Relaxed crystal structures

IrTeCl (P42/mmc), relaxed in r2SCAN+rVV10:
{"group": "P4_2/mmc", "cell": {"a": 7.607, "c": 5.29}, "sites": [["Ir", "4j", 0.2637, 0, 0], ["Te", "4l", 0.2168, 0, 0.5], ["Cl", "4k", 0.2171, 0.5, 0.5]]}

ZrHCl (R-3m), relaxed in r2SCAN+rVV10:
{"group": "R-3m", "cell": {"a": 3.32, "c": 28.564}, "sites": [["Zr", "6c", 0, 0, 0.1152], ["H", "6c", 0, 0, 0.1894], ["Cl", "6c", 0, 0, 0.3871]]}

LuCCl (C2/m), relaxed in r2SCAN:
{"group": "C2/m", "cell": {"a": 6.709, "b": 3.61, "c": 9.564, "beta": 95.79}, "sites": [["Lu", "4i", 0.6455, 0, 0.1503], ["C", "4i", 0.9252, 0, 0.0413], ["Cl", "4i", 0.3194, 0, 0.328]]}

KHgCl (P4/nmm), relaxed in r2SCAN+rVV10:
{"group": "P4/nmm", "origin": 2, "cell": {"a": 4.338, "c": 9.235}, "sites": [["Hg", "2a", 0.75, 0.25, 0], ["K", "2c", 0.25, 0.25, 0.3312], ["Cl", "2c", 0.25, 0.25, 0.6666]]}

NaHgCl (P4/nmm), relaxed in r2SCAN+rVV10:
{"group": "P4/nmm", "origin": 2, "cell": {"a": 4.039, "c": 9.001}, "sites": [["Hg", "2a", 0.75, 0.25, 0], ["Na", "2c", 0.25, 0.25, 0.3492], ["Cl", "2c", 0.25, 0.25, 0.6541]]}

KInCl (P4/nmm), relaxed in r2SCAN+rVV10:
{"group": "P4/nmm", "origin": 2, "cell": {"a": 4.285, "c": 10.231}, "sites": [["In", "2a", 0.75, 0.25, 0], ["K", "2c", 0.25, 0.25, 0.3491], ["Cl", "2c", 0.25, 0.25, 0.6543]]}

SrHgCl (P4/nmm), relaxed in r2SCAN+rVV10:
{"group": "P4/nmm", "origin": 2, "cell": {"a": 4.157, "c": 9.54}, "sites": [["Hg", "2a", 0.75, 0.25, 0], ["Sr", "2c", 0.25, 0.25, 0.2848], ["Cl", "2c", 0.25, 0.25, 0.6049]]}

KTlCl (Cmcm), relaxed in r2SCAN+rVV10:
{"group": "Cmcm", "cell": {"a": 4.312, "b": 38.977, "c": 4.455}, "sites": [["Tl", "4c", 0, 0.0464, 0.25], ["Tl", "4c", 0, 0.4689, 0.25], ["Cl", "4c", 0, 0.131, 0.25], ["K", "4c", 0, 0.3707, 0.25], ["K", "4c", 0, 0.2104, 0.25], ["Cl", "4c", 0, 0.2905, 0.25]]}

RbTlCl (Cmcm), relaxed in r2SCAN+rVV10:
{"group": "Cmcm", "cell": {"a": 4.349, "b": 39.733, "c": 4.712}, "sites": [["Tl", "4c", 0, 0.042, 0.25], ["Tl", "4c", 0, 0.4695, 0.25], ["Cl", "4c", 0, 0.1267, 0.25], ["Rb", "4c", 0, 0.3741, 0.25], ["Rb", "4c", 0, 0.2089, 0.25], ["Cl", "4c", 0, 0.2917, 0.25]]}

KTlCl (Cmcm), relaxed in r2SCAN+rVV10:
{"group": "Cmcm", "cell": {"a": 4.411, "b": 38.798, "c": 4.378}, "sites": [["Tl", "4c", 0, 0.0444, 0.25], ["Tl", "4c", 0, 0.4678, 0.25], ["Cl", "4c", 0, 0.1302, 0.25], ["K", "4c", 0, 0.371, 0.25], ["K", "4c", 0, 0.2101, 0.25], ["Cl", "4c", 0, 0.2905, 0.25]]}

RbTlCl (Pmma), relaxed in r2SCAN+rVV10:
{"group": "Pmma", "cell": {"a": 5.203, "b": 3.858, "c": 18.582}, "sites": [["Rb", "2e", 0.25, 0, 0.0751], ["Rb", "2e", 0.25, 0, 0.7708], ["Tl", "2e", 0.25, 0, 0.5584], ["Tl", "2f", 0.25, 0.5, 0.3997], ["Cl", "2f", 0.25, 0.5, 0.2252], ["Cl", "2f", 0.25, 0.5, 0.9232]]}

KHgCl (Cmcm), relaxed in r2SCAN:
{"group": "Cmcm", "cell": {"a": 4.396, "b": 39.143, "c": 4.383}, "sites": [["Hg", "4c", 0, 0.0438, 0.25], ["Hg", "4c", 0, 0.4707, 0.25], ["Cl", "4c", 0, 0.1299, 0.25], ["K", "4c", 0, 0.3714, 0.25], ["K", "4c", 0, 0.21, 0.25], ["Cl", "4c", 0, 0.2907, 0.25]]}

RbHgCl (P4/nmm), relaxed in r2SCAN+rVV10:
{"group": "P4/nmm", "origin": 2, "cell": {"a": 4.543, "c": 9.326}, "sites": [["Hg", "2a", 0.75, 0.25, 0], ["Rb", "2c", 0.25, 0.25, 0.3259], ["Cl", "2c", 0.25, 0.25, 0.674]]}
